Relaxed crystal structures

MnNbF6 (P-1), relaxed in r2SCAN+U+rVV10:
{"group": "P-1", "cell": {"a": 4.987, "b": 5.106, "c": 5.581, "alpha": 65.19, "beta": 65.64, "gamma": 62.13}, "sites": [["Mn", "1a", 0, 0, 0], ["Nb", "1h", 0.5, 0.5, 0.5], ["F", "2i", 0.1245, 0.395, 0.7418], ["F", "2i", 0.2625, 0.8888, 0.2626], ["F", "2i", 0.3908, 0.7425, 0.7495]]}

Zn3Mn2F12 (C2/m), relaxed in r2SCAN+U+rVV10:
{"group": "C2/m", "cell": {"a": 8.955, "b": 6.487, "c": 9.351, "beta": 131.41}, "sites": [["Mn", "4i", -0.0027, 0, 0.1727], ["Zn", "2c", 0, 0, 0.5], ["Zn", "4i", 0.4968, 0, 0.3261], ["F", "4i", 0.1887, 0, 0.1399], ["F", "4i", 0.8201, 0, 0.2098], ["F", "4i", 0.2075, 0, 0.4757], ["F", "8j", -0.0048, 0.2833, 0.1731], ["F", "4h", 0, 0.3055, 0.5]]}

MnSiF7 (P21), relaxed in r2SCAN+U+rVV10:
{"group": "P2_1", "cell": {"a": 4.773, "b": 4.604, "c": 10.581, "beta": 99.2}, "sites": [["Mn", "2a", 0.2726, 0, 0.0654], ["Si", "2a", 0.7792, 0.8542, 0.3562], ["F", "2a", 0.5873, 0.2513, 0.0542], ["F", "2a", -0.0168, 0.7385, 0.0743], ["F", "2a", 0.1813, 0.2032, 0.1927], ["F", "2a", 0.5794, 0.7526, 0.2304], ["F", "2a", 1.0845, 0.7364, 0.356], ["F", "2a", 0.7741, 1.1925, 0.3598], ["F", "2a", 0.6664, 0.73, 0.4753]]}

MnGeF7 (P21), relaxed in r2SCAN+U+rVV10:
{"group": "P2_1", "cell": {"a": 4.584, "b": 4.61, "c": 9.551, "beta": 102.79}, "sites": [["Mn", "2a", 0.2943, 0, 0.0826], ["Ge", "2a", 0.9314, 0.9982, 0.3604], ["F", "2a", 0.5206, 0.3234, 0.066], ["F", "2a", 1.0542, 0.6868, 0.0685], ["F", "2a", 0.0771, 0.1883, 0.2148], ["F", "2a", 0.6599, 0.8113, 0.2188], ["F", "2a", 0.2176, 0.7588, 0.3601], ["F", "2a", 0.655, 0.2498, 0.3583], ["F", "2a", 0.8258, 0.7523, 0.5013]]}

Mn(BF4)F2 (P21), relaxed in r2SCAN+U+rVV10:
{"group": "P2_1", "cell": {"a": 4.732, "b": 4.497, "c": 8.849, "beta": 90.65}, "sites": [["Mn", "2a", 0.7449, 0, 0.0817], ["B", "2a", 0.731, 0.489, 0.342], ["F", "2a", 0.4202, 0.2353, 0.0662], ["F", "2a", 0.0643, 0.7755, 0.0802], ["F", "2a", 0.8899, 0.2677, 0.2253], ["F", "2a", 0.592, 0.694, 0.2408], ["F", "2a", 0.5451, 0.3143, 0.4099], ["F", "2a", 0.9434, 0.617, 0.4157]]}

MnSbF8 (C2), relaxed in HSE06:
{"group": "I2", "cell": {"a": 7.268, "b": 5.907, "c": 6.677, "beta": 91.87}, "sites": [["Mn", "2a", 0, 0, 0], ["Sb", "2b", 0.5, 0.2512, 0], ["F", "4c", 0.3219, 1.0177, 0.9907], ["F", "4c", 0.006, 0.7538, 0.2055], ["F", "4c", 0.0131, 0.1966, 0.1921], ["F", "4c", 0.6891, 0.46, 0.0141]]}

MnSbF8 (P21), relaxed in r2SCAN+U+rVV10:
{"group": "P2_1", "cell": {"a": 4.799, "b": 4.628, "c": 11.113, "beta": 90.65}, "sites": [["Mn", "2a", 0.7471, 0, 0.0628], ["Sb", "2a", 0.7457, 0.4912, 0.3252], ["F", "2a", 0.4359, 0.2357, 0.0522], ["F", "2a", 0.0568, 0.7739, 0.0556], ["F", "2a", 0.9031, 0.2551, 0.1847], ["F", "2a", 0.5902, 0.7256, 0.1887], ["F", "2a", 0.439, 0.2517, 0.2995], ["F", "2a", 0.0591, 0.7209, 0.3029], ["F", "2a", 0.5747, 0.7334, 0.4341], ["F", "2a", 0.9233, 0.2382, 0.4298]]}
